Relaxed surfaces of PtNi (R-3m)

Miller indices refer to the conventional cell with roughly a = 2.7 Å, c = 25.4 Å. A slab's termination, or an adsorbate's site, needn't be the most stable one. Unless it was free, the lattice is the bulk crystal's, which may come from another functional.

A (0001) slab (4 Ni and 4 Pt atoms, net moment 4.3 μB), relaxed in r2SCAN:
8
Lattice="2.6829 0 0 -1.3414 2.3234 0 0 0 28.8265" pbc="T T F"
Pt 0 0 7.119
Ni 0 1.549 9.204
Ni 1.341 0.774 11.076
Pt 0 0 13.188
Pt 0 1.549 15.639
Ni 1.341 0.774 17.751
Ni 0 0 19.622
Pt 0 1.549 21.708

A (0001) slab with H2O added as an adsorbate (2 H, 28 Ni, 1 O and 28 Pt atoms, net moment 31 μB), relaxed in r2SCAN with the first 28 atoms held:
59
Lattice="-1.3414 6.9703 0 -6.7071 2.3234 0 0 0 28.8265" pbc="T T F"
Pt 0 0 5.869
Pt -4.024 2.323 5.869
Pt -1.341 2.323 5.869
Pt -5.366 4.647 5.869
Pt -2.683 4.647 5.869
Pt -6.707 6.97 5.869
Pt -4.024 6.97 5.869
Ni -2.683 1.549 7.954
Ni -6.707 3.872 7.954
Ni -4.024 3.872 7.954
Ni -1.341 3.872 7.954
Ni -5.366 6.196 7.954
Ni -2.683 6.196 7.954
Ni -6.707 8.519 7.954
Ni -1.341 0.774 9.826
Ni -5.366 3.098 9.826
Ni -2.683 3.098 9.826
Ni -6.707 5.421 9.826
Ni -4.024 5.421 9.826
Ni -1.341 5.421 9.826
Ni -5.366 7.745 9.826
Pt 0 0 11.938
Pt -4.024 2.323 11.938
Pt -1.341 2.323 11.938
Pt -5.366 4.647 11.938
Pt -2.683 4.647 11.938
Pt -6.707 6.97 11.938
Pt -4.024 6.97 11.938
Pt -2.683 1.549 14.389
Pt -6.708 3.872 14.396
Pt -4.024 3.872 14.394
Pt -1.342 3.872 14.395
Pt -5.365 6.195 14.392
Pt -2.683 6.195 14.393
Pt -6.708 8.518 14.389
Ni -1.358 0.776 16.508
Ni -5.364 3.088 16.508
Ni -2.672 3.084 16.507
Ni -6.699 5.425 16.508
Ni -4.031 5.414 16.508
Ni -1.34 5.437 16.507
Ni -5.367 7.749 16.505
Ni -0.006 0.023 18.388
Ni -4.02 2.324 18.381
Ni -1.32 2.315 18.389
Ni -5.382 4.634 18.388
Ni -2.679 4.642 18.371
Ni -6.71 6.973 18.377
Ni -4.032 6.964 18.381
Pt -2.687 1.548 20.467
Pt -6.708 3.875 20.494
Pt -4.02 3.871 20.464
Pt -1.343 3.876 20.463
Pt -5.366 6.198 20.466
Pt -2.687 6.191 20.464
Pt -6.705 8.516 20.466
H -0.729 0.769 23.148
H -5.915 3.151 23.146
O -6.698 3.714 23.135

A (0001) slab with NH3 added as an adsorbate (3 H, 1 N, 28 Ni and 28 Pt atoms, net moment 31 μB), relaxed in r2SCAN with the first 28 atoms held:
60
Lattice="-1.3414 6.9703 0 -6.7071 2.3234 0 0 0 28.8265" pbc="T T F"
Pt 0 0 5.869
Pt -4.024 2.323 5.869
Pt -1.341 2.323 5.869
Pt -5.366 4.647 5.869
Pt -2.683 4.647 5.869
Pt -6.707 6.97 5.869
Pt -4.024 6.97 5.869
Ni -2.683 1.549 7.954
Ni -6.707 3.872 7.954
Ni -4.024 3.872 7.954
Ni -1.341 3.872 7.954
Ni -5.366 6.196 7.954
Ni -2.683 6.196 7.954
Ni -6.707 8.519 7.954
Ni -1.341 0.774 9.826
Ni -5.366 3.098 9.826
Ni -2.683 3.098 9.826
Ni -6.707 5.421 9.826
Ni -4.024 5.421 9.826
Ni -1.341 5.421 9.826
Ni -5.366 7.745 9.826
Pt 0 0 11.938
Pt -4.024 2.323 11.938
Pt -1.341 2.323 11.938
Pt -5.366 4.647 11.938
Pt -2.683 4.647 11.938
Pt -6.707 6.97 11.938
Pt -4.024 6.97 11.938
Pt -2.683 1.55 14.39
Pt -6.707 3.872 14.395
Pt -4.024 3.872 14.394
Pt -1.341 3.872 14.394
Pt -5.365 6.195 14.39
Pt -2.683 6.196 14.394
Pt -6.708 8.519 14.39
Ni -1.35 0.786 16.509
Ni -5.371 3.084 16.509
Ni -2.67 3.088 16.507
Ni -6.693 5.423 16.509
Ni -4.039 5.416 16.507
Ni -1.339 5.437 16.507
Ni -5.366 7.745 16.502
Ni -4.019 2.325 18.375
Ni -1.302 2.308 18.397
Ni -6.714 2.365 18.397
Ni -5.398 4.62 18.397
Ni -2.683 4.647 18.368
Ni -6.711 6.974 18.375
Ni -4.026 6.965 18.375
Pt -2.692 1.548 20.465
Pt -6.707 3.872 20.542
Pt -4.014 3.87 20.463
Pt -1.345 3.883 20.463
Pt -5.362 6.204 20.465
Pt -2.69 6.188 20.463
Pt -6.702 8.512 20.465
N -6.707 3.872 22.841
H -0.791 2.086 23.174
H -6.776 2.919 23.174
H -5.847 4.289 23.174
